Relaxed crystal structures

Ge (Fd-3m), relaxed in HSE06:
{"group": "Fd-3m", "origin": 1, "cell": {"a": 5.683}, "sites": [["Ge", "8a", 0, 0, 0]]}
